Relaxed structures from a DFT study of Ni on Cu's site at the 1/2⟨110⟩ edge dislocation in Cu (Fm-3m)

They can include metastable forms and reference structures, such as a clean host or a free molecule. Learned potentials proposed many of the starting structures, and made any amorphous part.

The defect in the dipole's cell (Cu743Ni), relaxed in PBEsol with the first 500 atoms held:
744
Lattice="39.2928 0 0 0.0652 24.6673 2.1821 0 0 8.7284" pbc="T T T"
Cu 5.089 1.185 0.643
Cu 7.713 1.241 0.63
Cu 12.999 1.242 0.629
Cu 15.63 1.194 0.639
Cu 10.354 1.254 0.627
Cu 18.799 7.198 0.646
Cu 26.096 0.787 0.714
Cu 28.706 0.751 0.716
Cu 31.32 0.75 0.717
Cu 33.928 0.782 0.716
Cu 23.487 0.863 0.704
Cu 36.534 0.855 0.705
Cu 20.872 0.974 0.684
Cu 39.145 0.963 0.687
Cu 2.47 1.083 0.664
Cu 18.251 1.096 0.66
Cu 4.413 7.314 0.707
Cu 16.393 7.328 0.745
Cu 6.801 7.376 0.841
Cu 14.007 7.36 0.882
Cu 9.194 7.347 0.952
Cu 11.606 7.337 0.968
Cu 11.69 3.262 1.247
Cu 1.09 3.043 1.344
Cu 19.637 3.057 1.338
Cu 3.714 3.163 1.313
Cu 6.355 3.248 1.277
Cu 14.358 3.248 1.267
Cu 17.007 3.177 1.303
Cu 9.016 3.266 1.251
Cu 35.009 8.998 1.342
Cu 27.433 2.8 1.384
Cu 30.016 2.782 1.385
Cu 32.599 2.797 1.386
Cu 35.184 2.846 1.381
Cu 22.25 2.94 1.364
Cu 24.846 2.852 1.379
Cu 37.776 2.931 1.367
Cu 37.483 9.075 1.36
Cu 0.648 9.191 1.385
Cu 3.089 9.328 1.43
Cu 37.361 15.303 1.44
Cu 5.526 9.432 1.498
Cu 15.269 9.433 1.52
Cu 0.508 15.44 1.487
Cu 2.964 15.559 1.514
Cu 5.437 15.64 1.531
Cu 7.921 15.679 1.546
Cu 12.893 15.679 1.548
Cu 10.399 9.442 1.607
Cu 12.832 9.444 1.587
Cu 7.966 9.455 1.571
Cu 10.407 15.689 1.554
Cu 10.356 5.27 1.825
Cu 13.034 5.269 1.841
Cu 4.961 5.233 1.935
Cu 15.742 5.24 1.909
Cu 7.671 5.276 1.856
Cu 21.044 5.02 2.031
Cu 38.989 5.01 2.039
Cu 2.3 5.124 2.001
Cu 18.425 5.138 1.986
Cu 28.745 4.833 2.072
Cu 31.298 4.831 2.073
Cu 23.625 4.925 2.056
Cu 26.189 4.862 2.068
Cu 33.853 4.858 2.071
Cu 36.414 4.918 2.061
Cu 36.209 11.102 2.103
Cu 38.665 11.208 2.132
Cu 1.818 11.341 2.164
Cu 4.266 11.46 2.203
Cu 6.72 11.522 2.248
Cu 36.041 17.319 2.158
Cu 38.456 17.451 2.243
Cu 32.718 23.4 2.246
Cu 35.344 23.451 2.234
Cu 37.963 23.549 2.213
Cu 1.288 23.669 2.191
Cu 19.561 23.681 2.189
Cu 3.9 23.779 2.171
Cu 16.947 23.789 2.17
Cu 6.506 23.856 2.16
Cu 9.114 23.892 2.158
Cu 11.727 23.894 2.159
Cu 14.338 23.862 2.16
Cu 9.175 11.532 2.286
Cu 11.625 11.528 2.291
Cu 14.078 11.518 2.26
Cu 1.626 17.575 2.27
Cu 4.123 17.67 2.273
Cu 6.636 17.729 2.274
Cu 14.188 17.732 2.275
Cu 9.154 17.755 2.276
Cu 11.671 17.755 2.277
Cu 3.779 1.138 2.835
Cu 6.399 1.22 2.817
Cu 14.316 1.224 2.814
Cu 16.941 1.15 2.831
Cu 9.031 1.251 2.81
Cu 11.678 1.251 2.809
Cu 32.547 6.896 2.782
Cu 35.064 6.934 2.784
Cu 37.572 7.008 2.784
Cu 0.765 7.115 2.794
Cu 3.209 7.248 2.841
Cu 30.013 0.746 2.898
Cu 24.791 0.82 2.893
Cu 27.4 0.765 2.898
Cu 32.625 0.761 2.899
Cu 35.231 0.814 2.894
Cu 22.18 0.915 2.877
Cu 37.838 0.906 2.879
Cu 1.16 1.023 2.858
Cu 19.562 1.036 2.854
Cu 17.591 7.269 2.869
Cu 37.408 13.226 2.871
Cu 0.561 13.357 2.907
Cu 3.01 13.484 2.937
Cu 5.608 7.36 2.953
Cu 15.2 7.36 2.996
Cu 5.47 13.57 2.965
Cu 7.936 13.607 2.993
Cu 10.403 13.612 3.007
Cu 12.869 13.604 2.997
Cu 0.148 19.567 3.039
Cu 2.738 19.674 3.008
Cu 5.306 19.753 2.991
Cu 7.864 19.8 2.985
Cu 10.417 19.815 2.985
Cu 12.971 19.803 2.987
Cu 15.529 19.76 2.993
Cu 12.81 7.347 3.118
Cu 7.995 7.365 3.088
Cu 36.807 19.45 3.092
Cu 10.399 7.336 3.155
Cu 7.683 3.263 3.444
Cu 10.353 3.264 3.428
Cu 13.026 3.259 3.437
Cu 20.946 2.996 3.534
Cu 39.077 2.984 3.539
Cu 2.4 3.104 3.512
Cu 18.324 3.12 3.504
Cu 5.032 3.214 3.477
Cu 15.685 3.222 3.467
Cu 33.767 8.975 3.517
Cu 36.248 9.031 3.533
Cu 26.14 2.821 3.565
Cu 28.725 2.787 3.567
Cu 31.308 2.786 3.568
Cu 33.891 2.817 3.567
Cu 23.549 2.892 3.555
Cu 36.479 2.884 3.558
Cu 38.715 9.129 3.553
Cu 1.87 9.259 3.587
Cu 4.307 9.389 3.643
Cu 36.143 15.245 3.589
Cu 38.58 15.371 3.648
Cu 14.05 9.445 3.74
Cu 16.489 9.4 3.664
Cu 6.747 9.452 3.719
Cu 1.733 15.503 3.684
Cu 4.199 15.605 3.705
Cu 6.678 15.664 3.721
Cu 9.164 15.687 3.733
Cu 11.65 15.686 3.735
Cu 14.135 15.665 3.723
Cu 38.032 21.527 3.731
Cu 1.356 21.648 3.703
Cu 3.956 21.751 3.683
Cu 6.545 21.821 3.673
Cu 14.296 21.827 3.674
Cu 16.885 21.76 3.683
Cu 9.128 21.856 3.671
Cu 11.711 21.858 3.672
Cu 9.183 9.448 3.778
Cu 11.615 9.441 3.786
Cu 35.399 21.422 3.766
Cu 9.018 5.274 4.016
Cu 11.693 5.269 4.009
Cu 17.093 5.196 4.133
Cu 6.315 5.265 4.074
Cu 14.385 5.262 4.051
Cu 24.909 4.889 4.246
Cu 35.132 4.884 4.25
Cu 22.338 4.968 4.228
Cu 37.699 4.961 4.234
Cu 0.993 5.065 4.204
Cu 19.741 5.077 4.194
Cu 3.622 5.183 4.154
Cu 27.468 4.844 4.253
Cu 30.021 4.828 4.255
Cu 32.575 4.841 4.255
Cu 34.978 11.068 4.271
Cu 37.438 11.149 4.3
Cu 0.595 11.273 4.329
Cu 5.203 23.822 4.347
Cu 15.642 23.831 4.346
Cu 7.809 23.879 4.34
Cu 10.42 23.897 4.341
Cu 13.033 23.882 4.341
Cu 3.041 11.406 4.365
Cu 5.492 11.499 4.407
Cu 15.305 11.501 4.418
Cu 37.243 17.382 4.391
Cu 0.389 17.517 4.444
Cu 31.399 23.391 4.43
Cu 34.033 23.419 4.424
Cu 36.653 23.495 4.406
Cu 39.272 23.609 4.384
Cu 2.595 23.727 4.363
Cu 18.253 23.739 4.361
Cu 7.948 11.531 4.452
Cu 10.4 11.53 4.475
Cu 12.851 11.526 4.461
Cu 2.872 17.626 4.455
Cu 5.379 17.704 4.455
Cu 7.895 17.745 4.457
Cu 12.93 17.747 4.459
Cu 10.413 17.758 4.459
Cu 20.872 0.974 5.048
Cu 2.47 1.083 5.029
Cu 18.251 1.096 5.024
Cu 5.089 1.185 5.007
Cu 7.713 1.241 4.994
Cu 12.999 1.242 4.993
Cu 15.63 1.194 5.003
Cu 10.354 1.254 4.991
Cu 31.288 6.888 4.963
Cu 33.806 6.911 4.966
Cu 36.32 6.966 4.966
Cu 38.819 7.058 4.969
Cu 1.993 7.179 4.992
Cu 18.799 7.198 5.011
Cu 36.183 13.174 5.033
Cu 26.096 0.787 5.079
Cu 28.706 0.751 5.08
Cu 31.32 0.75 5.081
Cu 33.928 0.782 5.08
Cu 23.487 0.863 5.068
Cu 36.534 0.855 5.07
Cu 39.145 0.963 5.051
Cu 4.413 7.314 5.071
Cu 16.393 7.328 5.109
Cu 38.631 13.289 5.072
Cu 1.784 13.423 5.105
Cu 4.239 13.533 5.133
Cu 6.801 7.376 5.206
Cu 14.007 7.36 5.246
Cu 6.703 13.594 5.162
Cu 9.17 13.612 5.185
Cu 11.636 13.61 5.187
Cu 14.101 13.593 5.167
Cu 38.132 19.508 5.243
Cu 1.447 19.623 5.204
Cu 4.023 19.717 5.18
Cu 6.586 19.781 5.169
Cu 9.141 19.811 5.166
Cu 11.694 19.812 5.167
Cu 14.249 19.785 5.171
Cu 9.194 7.347 5.316
Cu 11.606 7.337 5.332
Cu 35.464 19.403 5.313
Cu 6.355 3.248 5.641
Cu 14.358 3.248 5.632
Cu 9.016 3.266 5.615
Cu 11.69 3.262 5.612
Cu 27.433 2.8 5.749
Cu 35.184 2.846 5.746
Cu 22.25 2.94 5.728
Cu 24.846 2.852 5.743
Cu 37.776 2.931 5.731
Cu 1.09 3.043 5.708
Cu 19.637 3.057 5.702
Cu 3.714 3.163 5.677
Cu 17.007 3.177 5.668
Cu 35.009 8.998 5.707
Cu 37.483 9.075 5.724
Cu 30.016 2.782 5.75
Cu 32.599 2.797 5.75
Cu 0.648 9.191 5.75
Cu 3.089 9.328 5.794
Cu 37.361 15.303 5.804
Cu 5.526 9.432 5.862
Cu 15.269 9.433 5.884
Cu 7.966 9.455 5.936
Cu 0.508 15.44 5.851
Cu 2.964 15.559 5.878
Cu 5.437 15.64 5.896
Cu 7.921 15.679 5.91
Cu 10.407 15.689 5.918
Cu 12.893 15.679 5.912
Cu 36.717 21.469 5.93
Cu 39.343 21.589 5.898
Cu 2.658 21.703 5.874
Cu 5.251 21.791 5.859
Cu 7.837 21.843 5.854
Cu 13.003 21.847 5.855
Cu 15.589 21.798 5.86
Cu 10.42 21.861 5.854
Cu 10.399 9.442 5.971
Cu 12.832 9.444 5.951
Cu 34.075 21.391 5.966
Cu 7.671 5.276 6.22
Cu 10.356 5.27 6.189
Cu 13.034 5.268 6.205
Cu 18.425 5.138 6.35
Cu 4.961 5.233 6.299
Cu 15.742 5.24 6.273
Cu 28.745 4.833 6.436
Cu 31.298 4.831 6.437
Cu 23.625 4.925 6.421
Cu 26.189 4.862 6.432
Cu 33.853 4.858 6.435
Cu 36.414 4.918 6.425
Cu 21.044 5.02 6.395
Cu 38.989 5.01 6.403
Cu 2.3 5.124 6.365
Cu 36.209 11.102 6.468
Cu 38.665 11.208 6.496
Cu 1.818 11.341 6.528
Cu 36.041 17.319 6.522
Cu 3.9 23.779 6.536
Cu 16.947 23.789 6.534
Cu 6.506 23.856 6.524
Cu 9.114 23.892 6.523
Cu 11.727 23.894 6.523
Cu 14.338 23.862 6.525
Cu 4.266 11.46 6.567
Cu 6.72 11.522 6.612
Cu 9.175 11.532 6.65
Cu 14.078 11.518 6.624
Cu 38.456 17.451 6.607
Cu 1.626 17.575 6.634
Cu 4.123 17.67 6.637
Cu 6.636 17.729 6.638
Cu 14.188 17.732 6.639
Cu 9.154 17.755 6.641
Cu 11.671 17.755 6.642
Cu 32.718 23.4 6.61
Cu 35.344 23.451 6.598
Cu 37.963 23.549 6.577
Cu 1.288 23.669 6.555
Cu 19.561 23.681 6.553
Cu 11.625 11.528 6.655
Cu 32.547 6.896 7.146
Cu 35.064 6.934 7.148
Cu 37.572 7.008 7.148
Cu 22.18 0.915 7.241
Cu 37.838 0.906 7.243
Cu 1.16 1.023 7.222
Cu 19.562 1.036 7.218
Cu 3.779 1.138 7.199
Cu 6.399 1.22 7.181
Cu 14.316 1.224 7.178
Cu 16.941 1.15 7.195
Cu 9.031 1.251 7.173
Cu 11.678 1.251 7.173
Cu 0.765 7.115 7.157
Cu 3.209 7.248 7.204
Cu 17.591 7.269 7.233
Cu 37.408 13.226 7.235
Cu 30.013 0.746 7.262
Cu 24.791 0.82 7.256
Cu 27.4 0.765 7.262
Cu 32.625 0.761 7.263
Cu 35.231 0.814 7.258
Cu 5.608 7.36 7.316
Cu 0.561 13.357 7.271
Cu 3.01 13.484 7.302
Cu 5.47 13.57 7.33
Cu 7.864 19.8 7.349
Cu 10.417 19.815 7.349
Cu 15.2 7.36 7.36
Cu 7.936 13.607 7.357
Cu 10.403 13.612 7.371
Cu 12.869 13.604 7.362
Cu 0.148 19.567 7.403
Cu 2.738 19.674 7.372
Cu 5.306 19.753 7.355
Cu 12.971 19.803 7.351
Cu 15.529 19.76 7.357
Cu 10.399 7.336 7.519
Cu 12.809 7.347 7.482
Cu 7.995 7.365 7.452
Cu 36.807 19.45 7.456
Cu 5.032 3.214 7.841
Cu 15.685 3.222 7.83
Cu 7.683 3.263 7.808
Cu 10.353 3.264 7.792
Cu 13.026 3.259 7.801
Cu 26.14 2.821 7.929
Cu 28.725 2.787 7.931
Cu 31.308 2.786 7.932
Cu 33.891 2.817 7.931
Cu 23.549 2.892 7.919
Cu 36.479 2.884 7.921
Cu 20.946 2.996 7.898
Cu 39.077 2.984 7.902
Cu 2.4 3.104 7.875
Cu 18.324 3.12 7.868
Cu 33.767 8.975 7.881
Cu 36.248 9.031 7.896
Cu 38.715 9.129 7.917
Cu 1.87 9.259 7.951
Cu 4.307 9.389 8.007
Cu 16.489 9.4 8.028
Cu 36.143 15.245 7.954
Cu 38.58 15.371 8.013
Cu 1.733 15.503 8.049
Cu 3.956 21.751 8.048
Cu 6.545 21.821 8.037
Cu 14.296 21.827 8.038
Cu 16.885 21.76 8.048
Cu 9.128 21.856 8.036
Cu 11.711 21.858 8.036
Cu 9.183 9.448 8.142
Cu 14.05 9.445 8.104
Cu 6.747 9.452 8.083
Cu 4.199 15.605 8.07
Cu 6.678 15.664 8.086
Cu 9.164 15.687 8.098
Cu 11.65 15.686 8.099
Cu 14.135 15.665 8.088
Cu 35.399 21.422 8.13
Cu 38.032 21.527 8.095
Cu 1.356 21.648 8.067
Cu 11.615 9.441 8.15
Cu 6.315 5.265 8.438
Cu 9.018 5.274 8.38
Cu 11.693 5.269 8.373
Cu 14.385 5.262 8.414
Cu 3.622 5.183 8.518
Cu 17.093 5.196 8.497
Cu 27.468 4.844 8.616
Cu 30.021 4.828 8.618
Cu 32.575 4.841 8.619
Cu 24.909 4.889 8.609
Cu 35.132 4.884 8.613
Cu 22.338 4.968 8.592
Cu 37.699 4.961 8.597
Cu 0.993 5.065 8.568
Cu 19.741 5.077 8.558
Cu 34.978 11.068 8.635
Cu 37.438 11.149 8.663
Cu 0.595 11.273 8.693
Cu 3.041 11.406 8.729
Cu 39.272 23.609 8.749
Cu 2.595 23.727 8.727
Cu 18.253 23.739 8.725
Cu 5.203 23.822 8.711
Cu 15.642 23.831 8.711
Cu 7.809 23.879 8.705
Cu 10.42 23.897 8.706
Cu 13.033 23.882 8.706
Cu 5.492 11.499 8.771
Cu 7.948 11.531 8.816
Cu 10.4 11.53 8.839
Cu 12.851 11.526 8.825
Cu 15.305 11.501 8.782
Cu 37.243 17.382 8.756
Cu 0.389 17.517 8.809
Cu 2.872 17.626 8.82
Cu 5.379 17.704 8.82
Cu 7.895 17.745 8.822
Cu 12.93 17.747 8.823
Cu 10.413 17.758 8.824
Cu 31.399 23.391 8.795
Cu 34.033 23.419 8.789
Cu 36.653 23.495 8.771
Cu 31.288 6.888 9.327
Cu 33.806 6.911 9.329
Cu 36.32 6.966 9.33
Cu 38.819 7.058 9.332
Cu 1.993 7.179 9.356
Cu 36.183 13.174 9.398
Cu 38.631 13.289 9.437
Cu 1.784 13.423 9.47
Cu 4.239 13.533 9.498
Cu 6.703 13.594 9.527
Cu 9.17 13.612 9.549
Cu 14.101 13.593 9.532
Cu 4.023 19.717 9.545
Cu 6.586 19.781 9.534
Cu 9.141 19.811 9.531
Cu 11.694 19.812 9.532
Cu 14.249 19.785 9.536
Cu 11.636 13.61 9.552
Cu 38.132 19.508 9.608
Cu 1.447 19.623 9.568
Cu 35.464 19.403 9.677
Cu 2.658 21.703 10.239
Cu 5.251 21.791 10.224
Cu 7.837 21.843 10.218
Cu 13.003 21.847 10.22
Cu 15.589 21.798 10.224
Cu 10.42 21.861 10.219
Cu 34.075 21.391 10.331
Cu 36.717 21.469 10.295
Cu 39.343 21.589 10.263
Cu 25.071 9.008 1.344
Cu 27.552 8.968 1.328
Cu 30.037 8.955 1.322
Cu 32.524 8.962 1.328
Cu 22.6 9.087 1.366
Cu 20.147 9.207 1.397
Cu 17.708 9.345 1.448
Ni 25.181 15.215 1.363
Cu 34.923 15.206 1.37
Cu 22.752 15.309 1.433
Cu 20.308 15.45 1.482
Cu 15.376 15.644 1.532
Cu 17.85 15.568 1.512
Cu 28.845 17.306 1.913
Cu 31.257 17.299 1.919
Cu 26.446 17.269 2.008
Cu 33.653 17.268 2.021
Cu 28.811 11.035 2.053
Cu 31.277 11.031 2.054
Cu 33.744 11.046 2.075
Cu 23.883 11.116 2.105
Cu 26.345 11.058 2.074
Cu 21.429 11.221 2.137
Cu 24.068 17.312 2.143
Cu 18.982 11.357 2.172
Cu 16.533 11.468 2.212
Cu 21.657 17.459 2.235
Cu 27.43 23.403 2.246
Cu 30.076 23.391 2.249
Cu 24.802 23.456 2.235
Cu 22.182 23.558 2.213
Cu 19.197 17.585 2.267
Cu 16.701 17.677 2.272
Cu 24.998 6.941 2.783
Cu 27.512 6.9 2.781
Cu 30.029 6.886 2.78
Cu 22.495 7.018 2.787
Cu 20.02 7.13 2.805
Cu 27.598 13.119 2.782
Cu 30.048 13.114 2.764
Cu 32.499 13.112 2.784
Cu 34.956 13.139 2.828
Cu 25.143 13.159 2.818
Cu 22.691 13.236 2.871
Cu 20.245 13.37 2.908
Cu 17.795 13.494 2.939
Cu 15.335 13.573 2.97
Cu 20.692 19.577 3.04
Cu 18.099 19.684 3.009
Cu 23.334 19.452 3.096
Cu 26.04 19.38 3.182
Cu 28.733 19.374 3.23
Cu 31.408 19.37 3.227
Cu 34.108 19.375 3.173
Cu 23.833 9.041 3.536
Cu 26.31 8.983 3.517
Cu 28.795 8.958 3.505
Cu 31.281 8.956 3.506
Cu 26.397 15.202 3.498
Cu 28.832 15.202 3.456
Cu 31.265 15.197 3.459
Cu 33.702 15.19 3.514
Cu 21.37 9.142 3.562
Cu 18.926 9.278 3.602
Cu 23.967 15.252 3.574
Cu 21.528 15.379 3.643
Cu 19.081 15.513 3.681
Cu 16.615 15.611 3.705
Cu 22.108 21.535 3.731
Cu 19.487 21.659 3.703
Cu 24.744 21.425 3.769
Cu 27.4 21.386 3.802
Cu 30.073 21.38 3.812
Cu 32.745 21.379 3.798
Cu 27.644 17.294 4.132
Cu 30.052 17.308 4.085
Cu 32.459 17.282 4.142
Cu 27.578 11.042 4.243
Cu 30.044 11.031 4.232
Cu 32.511 11.035 4.245
Cu 25.113 11.081 4.269
Cu 22.654 11.161 4.303
Cu 20.205 11.288 4.336
Cu 25.257 17.286 4.262
Cu 34.846 17.278 4.274
Cu 17.758 11.419 4.373
Cu 22.866 17.387 4.383
Cu 20.431 17.525 4.438
Cu 26.114 23.424 4.424
Cu 28.752 23.394 4.431
Cu 23.492 23.502 4.407
Cu 20.871 23.619 4.383
Cu 17.951 17.636 4.453
Cu 15.446 17.709 4.456
Cu 26.254 6.916 4.964
Cu 28.77 6.89 4.962
Cu 23.744 6.974 4.967
Cu 21.253 7.069 4.975
Cu 26.37 13.13 4.981
Cu 28.823 13.116 4.951
Cu 31.273 13.112 4.953
Cu 33.728 13.119 4.987
Cu 23.916 13.185 5.029
Cu 21.468 13.301 5.072
Cu 19.021 13.436 5.106
Cu 16.565 13.54 5.136
Cu 22.004 19.517 5.247
Cu 19.391 19.634 5.205
Cu 16.812 19.726 5.181
Cu 24.679 19.409 5.322
Cu 27.389 19.374 5.397
Cu 30.07 19.374 5.416
Cu 32.753 19.367 5.389
Cu 30.049 15.202 5.632
Cu 25.07 9.007 5.708
Cu 27.552 8.968 5.692
Cu 30.038 8.955 5.686
Cu 32.524 8.962 5.692
Cu 22.6 9.087 5.73
Cu 25.181 15.216 5.728
Cu 27.615 15.199 5.658
Cu 32.483 15.19 5.663
Cu 34.923 15.206 5.734
Cu 20.147 9.207 5.761
Cu 17.708 9.345 5.812
Cu 22.747 15.311 5.798
Cu 20.306 15.45 5.847
Cu 15.376 15.644 5.897
Cu 17.85 15.568 5.876
Cu 23.424 21.476 5.933
Cu 20.795 21.598 5.898
Cu 18.184 21.714 5.874
Cu 26.069 21.398 5.97
Cu 28.735 21.381 5.992
Cu 31.411 21.378 5.99
Cu 28.846 17.305 6.278
Cu 31.258 17.299 6.282
Cu 28.811 11.035 6.418
Cu 31.277 11.031 6.418
Cu 33.744 11.047 6.439
Cu 26.345 11.056 6.438
Cu 26.449 17.279 6.375
Cu 33.654 17.269 6.386
Cu 23.883 11.113 6.469
Cu 21.429 11.221 6.502
Cu 18.983 11.357 6.536
Cu 24.065 17.325 6.514
Cu 16.533 11.469 6.577
Cu 21.654 17.46 6.6
Cu 19.195 17.585 6.63
Cu 16.7 17.677 6.637
Cu 27.431 23.404 6.611
Cu 30.075 23.39 6.613
Cu 24.802 23.457 6.6
Cu 22.181 23.559 6.577
Cu 24.998 6.941 7.147
Cu 27.512 6.9 7.145
Cu 30.029 6.886 7.144
Cu 27.595 13.12 7.146
Cu 30.047 13.115 7.129
Cu 32.5 13.112 7.149
Cu 22.495 7.018 7.151
Cu 20.02 7.13 7.169
Cu 25.143 13.149 7.188
Cu 34.956 13.139 7.193
Cu 22.692 13.237 7.235
Cu 20.246 13.37 7.272
Cu 17.795 13.494 7.304
Cu 15.334 13.573 7.334
Cu 20.691 19.578 7.405
Cu 18.099 19.684 7.373
Cu 26.032 19.378 7.549
Cu 34.108 19.375 7.537
Cu 23.331 19.458 7.462
Cu 28.732 19.374 7.595
Cu 31.408 19.37 7.591
Cu 28.832 15.203 7.821
Cu 31.265 15.197 7.823
Cu 23.833 9.042 7.901
Cu 26.31 8.983 7.882
Cu 28.794 8.959 7.87
Cu 31.281 8.956 7.87
Cu 21.371 9.143 7.926
Cu 26.395 15.198 7.881
Cu 33.702 15.19 7.878
Cu 18.927 9.278 7.966
Cu 23.965 15.251 7.956
Cu 21.527 15.381 8.008
Cu 19.08 15.514 8.045
Cu 16.615 15.612 8.069
Cu 24.744 21.427 8.135
Cu 22.106 21.537 8.097
Cu 19.487 21.659 8.067
Cu 27.399 21.383 8.166
Cu 30.073 21.38 8.176
Cu 32.746 21.379 8.163
Cu 30.052 17.308 8.449
Cu 27.645 17.294 8.496
Cu 32.459 17.282 8.506
Cu 27.577 11.045 8.609
Cu 30.043 11.032 8.597
Cu 32.51 11.036 8.609
Cu 25.113 11.081 8.636
Cu 25.257 17.273 8.633
Cu 34.846 17.278 8.638
Cu 22.656 11.165 8.668
Cu 20.206 11.289 8.7
Cu 17.759 11.42 8.737
Cu 22.864 17.389 8.746
Cu 20.87 23.62 8.747
Cu 20.43 17.527 8.803
Cu 17.951 17.636 8.817
Cu 15.445 17.709 8.82
Cu 26.115 23.424 8.789
Cu 28.751 23.393 8.795
Cu 23.492 23.502 8.771
Cu 26.254 6.916 9.329
Cu 28.77 6.89 9.327
Cu 23.744 6.975 9.331
Cu 21.253 7.069 9.339
Cu 28.82 13.117 9.316
Cu 31.272 13.112 9.316
Cu 26.366 13.138 9.351
Cu 33.727 13.119 9.352
Cu 23.92 13.195 9.397
Cu 21.47 13.301 9.437
Cu 19.022 13.436 9.47
Cu 16.566 13.54 9.501
Cu 16.812 19.726 9.546
Cu 22.003 19.517 9.612
Cu 19.39 19.635 9.569
Cu 24.679 19.404 9.686
Cu 27.39 19.373 9.763
Cu 30.07 19.374 9.78
Cu 32.753 19.367 9.754
Cu 27.609 15.198 10.023
Cu 30.047 15.203 9.997
Cu 32.483 15.19 10.027
Cu 18.184 21.714 10.238
Cu 26.068 21.395 10.334
Cu 23.424 21.474 10.297
Cu 20.795 21.599 10.263
Cu 28.736 21.382 10.356
Cu 31.41 21.378 10.354
